Relaxed structures: R-3m Bi(01-12) on P6/mmm YCu5(11-21)

2 cells of Bi(01-12) on 1 of YCu5(11-21), with [20-2-1] along [1-213]; the film is strained by −1.4% and −4.4% in the plane and +1.3% along its normal. The learned potential PET-MAD placed the film on the substrate, for up to three pairs of terminations. DFT then relaxed up to 6 Å on each side of the interface, with the rest of the substrate held and the rest of the film rigid, and the same atoms of each slab alone.

The interface (Bi16Cu30Y6), relaxed in r2SCAN+rVV10:
52
Lattice="6.4055 0 0 -0.5631 6.3807 0 0 0 38.4" pbc="T T F"
Cu 2.889 3.22 7.538
Cu 0.621 3.42 8.323
Cu 2.49 5.461 8.325
Cu 1.847 1.27 8.378
Y 4.988 1.296 8.387
Cu 4.739 4.427 8.377
Cu 0.277 5.611 9.366
Cu 2.8 0.347 10.431
Cu 0.55 1.415 10.447
Y 2.551 3.531 10.396
Cu 5.744 3.562 10.433
Cu 4.482 5.71 10.446
Cu 4.729 1.536 11.47
Cu 2.509 1.603 12.529
Cu 0.285 2.665 12.534
Cu 4.467 3.742 12.53
Y 0.018 5.851 12.513
Cu 3.21 5.861 12.534
Cu 2.229 3.824 13.566
Cu 1.265 1.777 14.624
Cu 0.004 3.9 14.649
Cu 4.183 4.965 14.624
Cu 1.958 6.034 14.649
Y 4.444 1.796 14.651
Cu -0.279 6.121 15.673
Cu 0.005 1.982 16.698
Cu 3.869 6.202 16.697
Cu 2.22 0.912 16.768
Y 1.913 4.114 16.785
Cu 5.128 4.089 16.768
Cu 4.199 2.021 17.772
Y -0.516 6.338 18.682
Cu 2.012 2.152 18.91
Cu -0.254 3.145 18.856
Cu 3.876 4.187 18.911
Cu 2.687 6.357 18.856
Bi 1.533 4.461 20.441
Bi 4.329 1.9 20.73
Bi 1.042 1.366 21.454
Bi 4.572 5.224 21.453
Bi 3.725 2.478 24.297
Bi 0.239 5.669 24.263
Bi 0.298 2.666 24.503
Bi 3.236 5.875 24.504
Bi 3.448 2.728 27.547
Bi -0.036 5.919 27.547
Bi 0.424 2.565 27.766
Bi 3.345 5.755 27.766
Bi 3.602 2.594 30.606
Bi 0.118 5.784 30.606
Bi 0.174 2.8 30.937
Bi 3.095 5.99 30.937

The strained slab of R-3m Bi(01-12) alone (Bi16), relaxed in r2SCAN+rVV10:
16
Lattice="6.4055 0 0 -0.5631 6.3807 0 0 0 23.04" pbc="T T F"
Bi 3.472 2.68 6.565
Bi -0.014 5.87 6.563
Bi 0.5 2.469 6.916
Bi 3.419 5.659 6.917
Bi 3.689 2.481 9.655
Bi 0.204 5.671 9.653
Bi 0.281 2.669 9.988
Bi 3.201 5.86 9.99
Bi 3.506 2.663 13.139
Bi 0.022 5.853 13.139
Bi 0.482 2.499 13.358
Bi 3.403 5.689 13.358
Bi 3.66 2.528 16.198
Bi 0.175 5.718 16.198
Bi 0.231 2.734 16.53
Bi 3.153 5.924 16.53

The interface (Bi16Cu30Y6), relaxed in r2SCAN+rVV10:
52
Lattice="6.4055 0 0 -0.5631 6.3807 0 0 0 38.4" pbc="T T F"
Cu 3.158 1.142 7.643
Cu 4.984 3.135 7.644
Cu 0.778 2.096 7.726
Cu 3.824 5.424 7.727
Y 0.515 5.394 7.754
Cu 2.779 3.321 8.659
Y 5.054 1.238 9.744
Cu 1.845 1.26 9.737
Cu 4.751 4.434 9.736
Cu 0.594 3.406 9.766
Cu 2.503 5.491 9.768
Cu 0.273 5.616 10.79
Cu 2.798 0.372 11.849
Y 2.528 3.552 11.837
Cu 5.715 3.559 11.847
Cu 0.577 1.442 11.851
Cu 4.458 5.679 11.851
Cu 4.74 1.525 12.886
Cu 2.501 1.598 13.95
Cu 0.285 2.684 13.949
Cu 4.47 3.748 13.949
Y -0.025 5.888 13.999
Cu 3.194 5.861 13.951
Cu 2.233 3.82 14.99
Cu 1.241 1.8 16.073
Y 4.391 1.845 16.081
Cu 0.017 3.924 16.057
Cu 4.158 4.981 16.073
Cu 1.935 6.018 16.059
Cu -0.307 6.144 17.091
Cu 2.199 0.893 18.154
Cu -0.06 1.957 18.171
Y 1.94 4.082 18.227
Cu 5.144 4.108 18.154
Cu 3.883 6.26 18.167
Cu 4.04 2.155 19.044
Bi -0.374 6.212 20.07
Bi -0.266 3.115 20.727
Bi 2.742 6.298 20.736
Bi 2.917 3.084 21.3
Bi 0.421 2.564 24.109
Bi 3.31 5.725 24.087
Bi 0.309 5.567 24.261
Bi 3.861 2.319 24.387
Bi 0.669 2.301 27.349
Bi 3.59 5.491 27.349
Bi 3.693 2.464 27.568
Bi 0.209 5.655 27.568
Bi 0.521 2.442 30.408
Bi 3.443 5.632 30.408
Bi 3.95 2.236 30.739
Bi 0.465 5.426 30.739
